Relaxed point defects in Y2Al25N27 (Imm2)

Each is one defect in a periodic cell, named by the atoms that it adds and removes. Nearby atoms may have rearranged, and its site needn't be the most stable one. Unless it was free, the lattice is the bulk crystal's, which may come from another functional.

Be in place of one Al atom (Al24BeN27Y2, charge +1), loosely relaxed in r2SCAN:
54
Lattice="9.3988 0 0 4.6994 4.7236 -6.655 4.6994 4.7236 6.655" pbc="T T T"
N 12.594 4.702 -5.478
N 6.087 4.769 -5.328
N 9.434 4.784 -5.297
Al 3.145 3.139 -4.398
Al 6.241 3.156 -4.371
Al 12.497 6.272 -4.45
Al 9.408 3.169 -4.349
Al 15.535 6.352 -4.342
N 13.979 6.217 -3.358
N 4.688 3.138 -3.333
N 7.833 3.202 -3.298
N 10.968 3.182 -3.32
N 10.96 6.328 -3.284
N 7.364 6.53 -2.809
Al 4.705 1.62 -2.267
Al 7.873 1.609 -2.225
Al 10.969 1.641 -2.241
Al 10.952 4.737 -2.194
Al 14.047 4.681 -2.219
Al 7.775 4.718 -2.114
N 15.953 7.33 -1.692
N 6.272 1.635 -1.2
N 3.148 1.804 -1.244
N 12.628 7.714 -1.243
N 9.427 1.601 -1.086
N 6.2 4.601 -1.085
N 12.509 4.741 -1.093
N 9.386 4.752 -1.091
N 9.446 7.95 -1.108
Y 15.704 9.139 -0.201
Y 3.055 0.05 0.014
Al 9.396 0.035 0.047
Al 6.262 3.096 -0.002
Al 9.406 3.167 0.024
Al 12.516 3.215 -0.001
Al 6.318 6.108 -0.033
Al 12.561 6.279 -0.016
Al 9.425 6.356 -0.013
N 7.82 3.139 1.116
N 4.687 3.18 1.133
N 10.976 3.154 1.147
N 7.84 6.311 1.087
N 11.004 6.336 1.118
N 14.16 6.368 1.072
Al 4.899 1.665 2.171
Al 7.854 4.731 2.217
Al 14.13 4.77 2.246
Al 11.032 4.742 2.251
N 9.432 4.712 3.327
N 6.305 4.758 3.331
N 12.601 4.754 3.353
Al 9.378 3.036 4.25
Al 6.285 3.17 4.425
Be 3.392 3.319 4.385

Be in place of one Al atom (Al24BeN27Y2, atomic moments summing to 0.8 μB), loosely relaxed in r2SCAN:
54
Lattice="9.3988 0 0 4.6994 4.7236 -6.655 4.6994 4.7236 6.655" pbc="T T T"
Al 4.718 4.733 -6.61
N 6.121 4.737 -5.376
N 12.669 4.746 -5.388
N 9.505 4.743 -5.309
Al 6.253 3.145 -4.39
Al 9.42 3.139 -4.367
Al 3.155 3.15 -4.369
Al 12.528 6.323 -4.392
Al 15.655 6.331 -4.376
Al 9.414 6.353 -4.357
N 4.708 3.161 -3.329
N 7.846 3.162 -3.327
N 10.971 3.166 -3.309
N 7.829 6.326 -3.308
N 10.966 6.324 -3.299
N 14.088 6.273 -3.343
Al 4.704 1.646 -2.261
Al 10.952 1.624 -2.229
Al 7.844 4.749 -2.221
Al 10.967 4.745 -2.205
Al 14.091 4.718 -2.228
Al 10.916 7.87 -2.219
N 15.71 7.51 -1.419
N 6.27 1.72 -1.221
N 3.138 1.8 -1.249
N 12.542 7.695 -1.246
N 9.402 1.579 -1.083
N 6.265 4.697 -1.126
N 9.398 4.74 -1.095
N 12.538 4.741 -1.112
N 9.366 7.916 -1.094
Y 15.79 9.292 -0.114
Y 3.119 0.029 0.011
Al 6.262 3.163 0
Al 9.401 3.165 0.02
Al 12.534 3.216 -0.006
Al 6.271 6.178 0.008
Al 9.395 6.338 -0.006
Al 12.532 6.268 -0.011
N 4.699 3.165 1.117
N 7.825 3.164 1.126
N 10.972 3.158 1.122
N 7.819 6.325 1.116
N 10.974 6.312 1.117
N 14.109 6.314 1.108
Al 7.823 4.741 2.237
Al 10.994 4.726 2.248
Al 14.08 4.723 2.26
N 6.265 4.746 3.346
N 9.4 4.734 3.342
N 12.535 4.714 3.361
Al 9.349 3.082 4.321
Be 3.207 3.126 4.356
Al 12.558 6.319 4.405

Be in place of one Al atom (Al99BeN108Y8, charge -1), loosely relaxed in r2SCAN:
216
Lattice="-9.3988 9.4471 0 9.3988 9.4471 0 -9.3988 0 -13.3099" pbc="T T T"
Al -9.392 3.15 -13.291
Al -9.392 6.292 -13.29
Al -9.404 9.446 -13.254
Al -9.401 12.598 -13.295
Al -9.399 15.743 -13.294
Al 0.005 9.45 -13.249
N -10.973 3.148 -12.19
N -7.826 3.149 -12.189
N -14.098 6.3 -12.187
N -10.971 6.298 -12.187
N -7.824 6.294 -12.185
N -4.699 6.29 -12.188
N -14.098 12.601 -12.193
N -10.973 12.596 -12.188
N -7.827 12.596 -12.186
N -4.7 12.599 -12.19
N -10.972 15.744 -12.188
N -7.826 15.748 -12.184
N -10.815 9.449 -12.043
N -7.991 9.445 -12.043
N -1.415 9.443 -12.047
N -17.387 9.456 -12.032
N -4.699 9.444 -11.937
N -14.106 9.46 -11.919
Al -10.963 4.721 -11.073
Al -1.544 11.029 -11.05
Al -10.979 14.168 -11.07
Al -7.831 14.172 -11.073
Al -4.699 14.173 -11.077
Al -7.828 1.601 -11.015
Al -7.804 4.709 -11.044
Al -4.732 4.707 -11.043
Al -4.701 7.84 -11.03
Al -14.103 7.857 -11.022
Al -10.946 7.864 -11.048
Al -7.852 7.857 -11.048
Al -1.548 7.862 -11.048
Al -10.956 11.033 -11.042
Al -7.857 11.028 -11.048
Al -4.7 11.044 -11.031
Al -14.127 11.069 -10.995
Al -7.852 17.319 -11.042
N -9.403 4.721 -9.954
N -3.137 4.724 -9.957
N -12.535 7.877 -9.979
N -9.401 7.891 -9.994
N -6.263 7.873 -9.981
N -3.137 7.874 -9.98
N -0.003 7.888 -9.993
N -12.537 11.023 -9.976
N -9.402 11.002 -9.993
N -6.265 11.018 -9.981
N -3.137 11.018 -9.982
N -0.007 10.997 -9.999
N -9.401 14.169 -9.956
N -6.265 14.173 -9.958
N -3.135 14.171 -9.96
N -6.266 17.331 -9.973
N -6.267 1.615 -9.946
N -6.271 4.704 -9.937
Al -6.27 0.046 -8.88
Be -6.296 3.061 -8.9
Al -3.197 3.11 -8.883
Al -12.544 6.341 -8.899
Al -6.249 6.31 -8.918
Al -3.154 6.334 -8.9
Al -9.395 6.377 -8.937
Al -0.003 6.379 -8.934
Al -9.401 9.445 -8.885
Al -6.269 9.439 -8.878
Al -3.13 9.445 -8.877
Al 0.003 9.449 -8.886
Al -12.536 9.454 -8.875
Al -9.409 12.512 -8.933
Al 0.031 12.503 -8.932
Al -6.253 12.554 -8.902
Al -3.14 12.554 -8.901
Al -6.253 15.795 -8.899
N -7.803 2.899 -7.949
N -10.963 6.517 -7.908
N -7.835 6.52 -7.914
N -1.566 6.516 -7.907
N -10.973 12.376 -7.91
N -7.837 12.376 -7.909
N -1.559 12.374 -7.911
N -7.837 15.957 -7.905
N -14.099 9.448 -7.753
N -10.964 9.447 -7.772
N -7.835 9.446 -7.773
N -4.7 9.446 -7.757
N -1.565 9.445 -7.773
N 1.561 9.434 -7.771
N -4.726 3.16 -7.749
N -4.7 6.292 -7.743
N -4.698 12.603 -7.75
N -4.699 15.738 -7.746
Y -7.726 4.68 -6.762
Al -4.715 1.601 -6.665
Y -1.618 4.719 -6.695
Al -10.962 7.925 -6.671
Al -7.834 7.915 -6.675
Al -1.565 7.924 -6.67
Al 1.564 7.924 -6.67
Al -10.971 10.971 -6.672
Al -7.837 10.966 -6.671
Al -1.556 10.969 -6.673
Al 1.575 10.979 -6.698
Y -7.79 14.166 -6.688
Y -1.573 14.167 -6.696
Al -4.697 4.697 -6.621
Al -4.701 7.868 -6.644
Al -4.697 11.019 -6.645
Al -4.691 14.171 -6.607
Al -4.7 17.329 -6.646
N -3.13 1.575 -5.534
N -9.397 7.875 -5.539
N -6.274 7.871 -5.532
N -3.126 7.872 -5.532
N -0.001 7.873 -5.535
N 3.127 7.871 -5.532
N -9.4 11.017 -5.538
N -6.272 11.02 -5.536
N -3.124 11.02 -5.536
N 0.006 11.015 -5.542
N 3.122 11.019 -5.529
N -3.125 17.32 -5.534
N -6.099 4.721 -5.384
N -3.286 4.724 -5.386
N -6.104 14.169 -5.393
N -3.27 14.17 -5.403
N -0.005 4.722 -5.282
N 0.06 14.166 -5.316
Al -3.155 3.139 -4.397
Al -0.002 3.121 -4.377
Al -9.377 6.311 -4.394
Al -6.243 6.299 -4.399
Al -3.156 6.305 -4.394
Al -0.003 6.323 -4.376
Al 3.157 6.306 -4.397
Al -9.398 9.444 -4.426
Al -6.269 9.444 -4.422
Al -3.128 9.447 -4.423
Al 0.004 9.45 -4.428
Al 3.13 9.451 -4.424
Al 6.267 9.451 -4.426
Al -6.241 12.585 -4.397
Al -3.145 12.588 -4.403
Al 0.02 12.574 -4.393
Al 3.157 12.587 -4.398
Al -3.146 15.752 -4.403
N -4.697 3.167 -3.334
N -1.563 3.15 -3.323
N -7.829 6.296 -3.322
N -4.698 6.284 -3.333
N -1.564 6.298 -3.321
N 1.565 6.293 -3.328
N -10.963 9.444 -3.305
N -7.834 9.446 -3.305
N -4.698 9.449 -3.302
N -1.562 9.448 -3.306
N 1.565 9.445 -3.301
N 4.7 9.444 -3.298
N -7.833 12.599 -3.33
N -4.692 12.616 -3.345
N -1.551 12.602 -3.339
N 1.569 12.598 -3.321
N -4.693 15.723 -3.344
N -1.55 15.736 -3.339
Al -4.7 7.795 -2.276
Al 4.703 7.785 -2.282
Al -4.697 11.106 -2.283
Al -1.548 11.067 -2.251
Al 4.7 11.103 -2.279
Al -1.545 17.271 -2.251
Al -1.549 1.613 -2.245
Al -4.699 4.724 -2.229
Al -1.568 4.723 -2.22
Al 1.571 4.722 -2.221
Al -7.843 7.832 -2.243
Al -1.552 7.835 -2.241
Al 1.553 7.828 -2.245
Al -7.844 11.063 -2.246
Al 1.553 11.063 -2.245
Al -4.696 14.169 -2.231
Al -1.563 14.169 -2.227
Al 1.572 14.17 -2.221
N 3.138 7.648 -1.253
N 6.27 7.645 -1.257
N -6.26 11.243 -1.255
N -3.13 11.244 -1.256
N -6.262 7.663 -1.242
N -3.134 7.664 -1.244
N 3.136 11.237 -1.247
N 6.266 11.238 -1.25
N 0.003 1.564 -1.09
N -3.134 4.726 -1.115
N 0.002 4.722 -1.102
N 3.138 4.722 -1.12
N 0.002 7.88 -1.088
N 0 11.012 -1.09
N -3.13 14.17 -1.122
N 0.002 14.171 -1.101
N 3.136 14.173 -1.113
N 0.002 17.329 -1.089
Al -3.134 3.201 -0.013
Al 3.136 3.204 -0.007
Al -3.135 6.249 -0.01
Al 3.137 6.239 -0.007
Y 3.088 9.438 -0.033
Y 6.306 9.438 -0.039
Y -6.311 9.463 -0.021
Y -3.104 9.461 -0.023
Al 3.135 12.649 -0.012
Al -3.14 12.651 -0.01
Al -3.139 15.686 -0.009
Al 3.136 15.697 -0.009
